Relaxed structures: R-3m Bi2Te2Se(0001) on I-42d SiO2(110)

5 cells of Bi2Te2Se(0001) on 3 of SiO2(110), with [10-10] along [001]; the film is strained by −2.1% and −3.7% in the plane and +4.1% along its normal. The learned potential PET-MAD placed the film on the substrate, for up to three pairs of terminations. DFT then relaxed up to 6 Å on each side of the interface, with the rest of the substrate held and the rest of the film rigid, and the same atoms of each slab alone.

The interface (30 Bi, 66 O, 15 Se, 33 Si and 30 Te atoms), relaxed in r2SCAN+rVV10:
174
Lattice="-5.2997 5.0174 0 -4.4754 -10.0349 0 0 0 64" pbc="T T F"
O -3.749 -7.956 7.465
O -4.024 -2.938 7.465
O -4.299 2.079 7.465
Si -7.87 -2.54 8.32
Si -2.845 -2.54 8.32
Si -3.119 2.477 8.32
O -7.005 -6.091 8.599
O -7.28 -1.074 8.599
O -2.255 -1.074 8.599
O -7.041 -3.53 9.287
O -2.016 -3.53 9.287
O -2.291 1.488 9.287
Si -7.246 -5.047 9.81
Si -7.521 -0.03 9.81
Si -2.496 -0.03 9.81
O -8.75 -5.293 10.341
O -3.725 -5.293 10.341
O -4 -0.275 10.341
O -6.236 -5.298 11.037
O -6.51 -0.281 11.037
O -1.485 -0.281 11.037
Si -9.764 -5.018 11.563
Si -4.739 -5.018 11.563
Si -5.013 0 11.563
O -4.287 -8.507 12.051
O -4.562 -3.489 12.051
O -4.837 1.528 12.051
O -4.425 -6.001 12.802
O -4.7 -0.984 12.802
O -4.975 4.034 12.802
Si -4.613 -7.526 13.293
Si -4.888 -2.509 13.293
Si -5.162 2.509 13.293
O -6.125 -7.797 13.784
O -6.4 -2.779 13.784
O -1.375 -2.779 13.784
O -3.613 -7.797 14.53
O -3.888 -2.779 14.53
O -4.162 2.238 14.53
Si -7.4 -2.509 15.02
Si -2.375 -2.509 15.02
Si -2.65 2.509 15.02
O -6.938 -6.001 15.511
O -7.213 -0.984 15.511
O -2.188 -0.984 15.511
O -7.075 -3.492 16.257
O -2.05 -3.492 16.257
O -2.325 1.525 16.257
Si -7.263 -5.017 16.748
Si -2.238 -5.017 16.748
Si -2.513 0 16.748
O -8.775 -5.288 17.239
O -3.75 -5.288 17.239
O -4.025 -0.271 17.239
O -6.263 -5.288 17.984
O -6.537 -0.271 17.984
O -1.512 -0.271 17.984
Si -4.75 -5.017 18.475
Si -5.025 0 18.475
Si 0 0 18.475
O -4.288 -8.51 18.966
O -4.563 -3.492 18.966
O -4.837 1.525 18.966
O -4.425 -6.001 19.712
O -4.7 -0.984 19.712
O -4.975 4.034 19.712
Si -4.613 -7.526 20.202
Si -4.888 -2.509 20.202
Si -5.162 2.509 20.202
O -6.41 -2.802 20.628
O -6.113 -7.803 20.748
O -1.384 -2.763 20.678
O -3.612 -7.851 21.424
O -4.164 2.267 21.443
O -3.89 -2.753 21.451
Si -7.396 -2.532 21.871
Si -2.364 -2.518 21.938
Si -2.656 2.475 21.982
O -7.252 -0.987 22.297
O -6.884 -6.064 22.54
O -2.131 -1.027 22.506
O -6.985 -3.491 23.093
O -2.01 -3.538 23.13
O -2.45 1.442 23.201
Si -7.529 -0.049 23.574
Si -7.166 -4.976 23.691
Si -2.467 -0.069 23.76
O -3.725 -5.309 24.121
O -8.675 -5.189 24.229
O -3.89 -0.531 24.374
O -6.49 -0.422 24.745
O -1.345 -0.153 24.936
O -6.166 -5.094 24.955
Si -4.434 -9.357 25.103
O -4.397 -7.838 25.308
Si -4.648 -4.621 25.251
Si -5.06 -0.029 25.365
O -4.287 -3.178 25.689
O -4.864 1.369 26.011
Te -1.51 -2.613 27.517
Te -5.476 -1.669 27.475
Te -4.299 -5.789 27.646
Te -8.474 -4.753 27.592
Te -2.673 1.407 27.64
Bi -3.223 -1.002 29.339
Bi -7.185 0.04 29.274
Bi -4.535 2.944 29.371
Bi -4.882 -8.177 29.462
Bi -5.998 -4.091 29.561
Se -6.619 -6.272 31.26
Se -3.848 -3.341 31.292
Se -7.8 -2.323 31.395
Se -0.96 -0.297 31.363
Se -5.052 0.72 31.383
Bi -4.321 -5.663 33.246
Bi -8.396 -4.66 33.246
Bi -1.471 -2.653 33.246
Bi -5.546 -1.649 33.246
Bi -2.696 1.361 33.246
Te -4.857 -8.013 35.066
Te -6.081 -3.999 35.066
Te -3.231 -0.989 35.066
Te -7.306 0.015 35.066
Te -4.456 3.025 35.066
Te -6.645 -6.314 38.35
Te -3.795 -3.304 38.35
Te -7.87 -2.301 38.35
Te -0.945 -0.294 38.35
Te -5.019 0.71 38.35
Bi -4.327 -5.655 40.169
Bi -8.402 -4.652 40.169
Bi -1.477 -2.645 40.169
Bi -5.552 -1.641 40.169
Bi -2.702 1.369 40.169
Se -4.868 -8.001 42.078
Se -6.093 -3.987 42.078
Se -3.243 -0.976 42.078
Se -7.318 0.027 42.078
Se -4.468 3.038 42.078
Bi -6.63 -6.332 43.986
Bi -3.779 -3.322 43.986
Bi -7.854 -2.318 43.986
Bi -0.929 -0.311 43.986
Bi -5.004 0.692 43.986
Te -4.315 -5.672 45.806
Te -8.39 -4.668 45.806
Te -1.465 -2.661 45.806
Te -5.54 -1.658 45.806
Te -2.69 1.353 45.806
Te -4.878 -7.987 49.09
Te -6.103 -3.973 49.09
Te -3.253 -0.963 49.09
Te -7.328 0.041 49.09
Te -4.478 3.051 49.09
Bi -6.635 -6.324 50.909
Bi -3.785 -3.314 50.909
Bi -7.86 -2.31 50.909
Bi -0.935 -0.303 50.909
Bi -5.01 0.7 50.909
Se -4.313 -5.668 52.809
Se -8.388 -4.665 52.809
Se -1.462 -2.658 52.809
Se -5.538 -1.654 52.809
Se -2.687 1.356 52.809
Bi -4.84 -8.02 54.718
Bi -6.065 -4.005 54.718
Bi -3.215 -0.995 54.718
Bi -7.29 0.008 54.718
Bi -4.44 3.019 54.718
Te -6.596 -6.356 56.536
Te -3.746 -3.346 56.536
Te -7.821 -2.343 56.536
Te -0.896 -0.336 56.536
Te -4.971 0.668 56.536

The strained slab of R-3m Bi2Te2Se(0001) alone (30 Bi, 15 Se and 30 Te atoms), relaxed in r2SCAN+rVV10:
75
Lattice="-5.2997 5.0174 0 -4.4754 -10.0349 0 0 0 43.2" pbc="T T F"
Te -8.395 -4.673 7.15
Te -4.321 -5.676 7.151
Te -1.471 -2.666 7.151
Te -5.545 -1.662 7.15
Te -2.695 1.349 7.15
Bi -4.857 -8.025 8.955
Bi -6.083 -4.011 8.955
Bi -3.232 -1 8.955
Bi -7.308 0.003 8.955
Bi -4.457 3.014 8.955
Se -6.615 -6.362 10.862
Se -3.765 -3.352 10.862
Se -7.84 -2.348 10.862
Se -0.915 -0.341 10.862
Se -4.99 0.662 10.861
Bi -4.296 -5.703 12.766
Bi -8.371 -4.7 12.766
Bi -1.446 -2.693 12.766
Bi -5.521 -1.689 12.766
Bi -2.671 1.321 12.766
Te -4.831 -8.053 14.586
Te -6.056 -4.039 14.586
Te -3.206 -1.029 14.586
Te -7.281 -0.025 14.586
Te -4.431 2.985 14.586
Te -6.62 -6.354 17.87
Te -3.769 -3.344 17.87
Te -7.844 -2.34 17.87
Te -0.919 -0.333 17.87
Te -4.994 0.67 17.87
Bi -4.302 -5.695 19.689
Bi -8.377 -4.692 19.689
Bi -1.452 -2.685 19.689
Bi -5.527 -1.681 19.689
Bi -2.677 1.329 19.689
Se -4.843 -8.04 21.598
Se -6.068 -4.026 21.598
Se -3.217 -1.016 21.598
Se -7.292 -0.012 21.598
Se -4.442 2.998 21.598
Bi -6.604 -6.372 23.506
Bi -3.754 -3.362 23.506
Bi -7.829 -2.358 23.506
Bi -0.904 -0.351 23.506
Bi -4.979 0.652 23.506
Te -4.29 -5.712 25.326
Te -8.365 -4.708 25.326
Te -1.44 -2.701 25.326
Te -5.514 -1.698 25.326
Te -2.664 1.313 25.326
Te -4.853 -8.027 28.611
Te -6.078 -4.013 28.611
Te -3.228 -1.002 28.611
Te -7.303 0.001 28.611
Te -4.453 3.012 28.611
Bi -6.61 -6.364 30.43
Bi -3.76 -3.354 30.43
Bi -7.835 -2.35 30.43
Bi -0.91 -0.343 30.43
Bi -4.985 0.66 30.43
Se -4.288 -5.708 32.329
Se -8.362 -4.705 32.329
Se -1.437 -2.698 32.329
Se -5.512 -1.694 32.329
Se -2.662 1.316 32.329
Bi -4.815 -8.059 34.239
Bi -6.04 -4.045 34.239
Bi -3.19 -1.035 34.239
Bi -7.265 -0.031 34.239
Bi -4.415 2.979 34.239
Te -6.571 -6.396 36.056
Te -3.721 -3.386 36.056
Te -7.796 -2.382 36.056
Te -0.871 -0.375 36.056
Te -4.946 0.628 36.056
